Relaxed structures from a DFT study of anatase TiO2 with 1 S for O in 8 formula units; stress-free

They can include metastable forms, forms that only their symmetry keeps from distorting, and reference structures, such as a clean host or a free molecule. Many lattices were held, and may come from another functional. Learned potentials proposed many of the starting structures, and made any amorphous part.

A crystal, started in the anatase structure (15 O, 1 S and 8 Ti atoms), relaxed in PBEsol with the lattice free:
24
Lattice="3.7712 3.8338 -0.04 3.7829 -3.8452 -0.0288 0.086 0.0108 -9.6739" pbc="T T T"
Ti 3.866 0.028 -9.675
Ti 3.848 3.826 -9.678
O 3.946 -1.915 -9.347
O 3.753 1.924 -9.258
O 0.105 0.019 -7.69
O 3.892 0.006 -7.724
Ti 3.883 -1.924 -7.353
Ti 3.885 1.911 -7.325
O 1.993 -1.878 -6.922
O 2.006 1.952 -6.895
O 3.895 -1.926 -5.433
O 3.922 1.896 -5.323
Ti 2.054 -1.818 -4.912
Ti 2.042 2.01 -4.94
O 5.916 -0.027 -4.469
O 2.125 -0.016 -4.446
O 5.682 1.902 -2.961
S 4.86 -1.949 -2.791
Ti 1.983 -0.149 -2.363
Ti 5.761 0.1 -2.427
O 3.714 0.306 -1.97
O 3.702 3.49 -1.967
O 1.882 -0.142 -0.404
O 5.659 0.131 -0.442

A crystal, started in the anatase structure (15 O, 1 S and 8 Ti atoms), relaxed in r2SCAN+rVV10 with the lattice free:
24
Lattice="3.7731 3.8438 -0.0347 3.7833 -3.8539 -0.0291 0.0797 0.0038 -9.6601" pbc="T T T"
Ti 3.863 0.022 -9.657
Ti 3.846 3.819 -9.658
O 3.959 -1.928 -9.332
O 3.733 1.92 -9.242
O 0.098 0.008 -7.676
O 3.888 -0.002 -7.709
Ti 3.881 -1.943 -7.347
Ti 3.878 1.901 -7.309
O 1.986 -1.895 -6.92
O 2 1.944 -6.886
O 3.889 -1.925 -5.422
O 3.914 1.903 -5.307
Ti 2.042 -1.824 -4.91
Ti 2.026 2.015 -4.927
O 5.906 -0.024 -4.467
O 2.111 -0.016 -4.445
O 1.924 -1.934 -2.919
S 4.876 -1.949 -2.76
Ti 1.988 -0.149 -2.364
Ti 5.768 0.11 -2.421
O 3.714 0.322 -1.967
O 3.704 3.491 -1.962
O 1.886 -0.164 -0.399
O 5.664 0.151 -0.434

A crystal, started in the anatase structure (Ti8SO15), relaxed in LDA with the lattice free:
{"group": "Cm", "cell": {"a": 7.489, "b": 7.568, "c": 9.637, "beta": 91.44}, "sites": [["O", "2a", 0.0105, 0.5, 0.3006], ["O", "2a", 0.2327, 0.5, 0.5463], ["O", "2a", 0.2375, 0, 0.5595], ["O", "2a", 0.2397, 0, 0.9633], ["O", "2a", 0.2663, 0.5, 0.9529], ["O", "2a", 0.4899, 0.5, 0.709], ["O", "2a", 0.4925, 0, 0.7124], ["O", "4b", 0.0031, 0.2685, 0.0407], ["O", "4b", 0.2425, 0.2497, 0.795], ["O", "4b", 0.2642, 0.2941, 0.1989], ["O", "4b", 0.4675, 0.2503, 0.455], ["S", "2a", 0.1205, 0, 0.2884], ["Ti", "2a", 0.242, 0.5, 0.7529], ["Ti", "2a", 0.2436, 0, 0.7572], ["Ti", "2a", 0.4797, 0, 0.505], ["Ti", "2a", 0.4809, 0.5, 0.5083], ["Ti", "4b", 0.2516, 0.253, 0.9976], ["Ti", "4b", 0.4959, 0.2343, 0.2444]]}
